Relaxed crystal structures

NaCuPdO4 (P2/m), relaxed in r2SCAN:
{"group": "P2/m", "cell": {"a": 5.481, "b": 2.887, "c": 5.812, "beta": 97.7}, "sites": [["Na", "1d", 0.5, 0, 0], ["Cu", "1f", 0, 0.5, 0.5], ["Pd", "1g", 0.5, 0, 0.5], ["O", "2m", 0.1861, 0, 0.6341], ["O", "2n", 0.3722, 0.5, 0.2801]]}

K2CuO3 (Immm), relaxed in r2SCAN:
{"group": "Immm", "cell": {"a": 3.729, "b": 4.068, "c": 12.967}, "sites": [["K", "4i", 0, 0, 0.3476], ["Cu", "2a", 0, 0, 0], ["O", "2b", 0.5, 0, 0], ["O", "4i", 0, 0, 0.137]]}

KAgCuO4 (C2/m), relaxed in r2SCAN:
{"group": "C2/m", "cell": {"a": 6.461, "b": 5.646, "c": 6.852, "beta": 115.77}, "sites": [["K", "2c", 0, 0, 0.5], ["Cu", "2a", 0, 0, 0], ["Ag", "2b", 0, 0.5, 0], ["O", "8j", 0.124, 0.2297, 0.1994]]}

K2Cu3O6 (C2/m), relaxed in r2SCAN:
{"group": "C2/m", "cell": {"a": 7.946, "b": 11.897, "c": 3.87, "beta": 113.49}, "sites": [["K", "4h", 0, 0.2449, 0.5], ["Cu", "2a", 0, 0, 0], ["Cu", "4i", 0.3398, 0, 0.0392], ["O", "4g", 0, 0.3995, 0], ["O", "8j", 0.1792, 0.1016, 0.0751]]}

Na3Cu4O8 (P-1), relaxed in r2SCAN:
{"group": "P-1", "cell": {"a": 3.419, "b": 10.721, "c": 6.11, "alpha": 99.56, "beta": 116.81, "gamma": 64.52}, "sites": [["Na", "1b", 0, 0, 0.5], ["Na", "2i", -0.0736, 0.323, 0.5075], ["Cu", "2i", 0.0024, 0.1258, 0.0088], ["Cu", "2i", -0.0027, 0.3766, 0.0113], ["O", "2i", 0.3, 0.9757, 0.2107], ["O", "2i", 0.3003, 0.2303, 0.2271], ["O", "2i", 0.2875, 0.4845, 0.2122], ["O", "2i", 0.2887, 0.7288, 0.2003]]}

K3Ag2Cu2O8 (P-1), relaxed in r2SCAN:
{"group": "P-1", "cell": {"a": 3.908, "b": 11.187, "c": 7.055, "alpha": 57.6, "beta": 76.52, "gamma": 65.57}, "sites": [["K", "1f", 0.5, 0, 0.5], ["K", "2i", 0.5007, 0.3355, 0.4808], ["Cu", "1a", 0, 0, 0], ["Cu", "1c", 0, 0.5, 0], ["Ag", "2i", 0.0857, 0.2408, -0.0038], ["O", "2i", 0.0734, 0.0342, 0.2077], ["O", "2i", 0.1189, 0.3009, 0.2077], ["O", "2i", -0.1048, 0.5533, 0.2148], ["O", "2i", -0.0479, 0.8209, 0.2122]]}

Rb3Ag2Cu2O8 (P-1), relaxed in r2SCAN:
{"group": "P-1", "cell": {"a": 4.155, "b": 11.213, "c": 7.186, "alpha": 58.78, "beta": 76.92, "gamma": 65.54}, "sites": [["Rb", "1f", 0.5, 0, 0.5], ["Rb", "2i", 0.5047, 0.3346, 0.481], ["Cu", "1a", 0, 0, 0], ["Cu", "1c", 0, 0.5, 0], ["Ag", "2i", 0.0872, 0.2396, -0.0045], ["O", "2i", 0.0727, 0.037, 0.2005], ["O", "2i", 0.1128, 0.3043, 0.1999], ["O", "2i", -0.0989, 0.557, 0.2078], ["O", "2i", -0.0562, 0.8265, 0.2061]]}
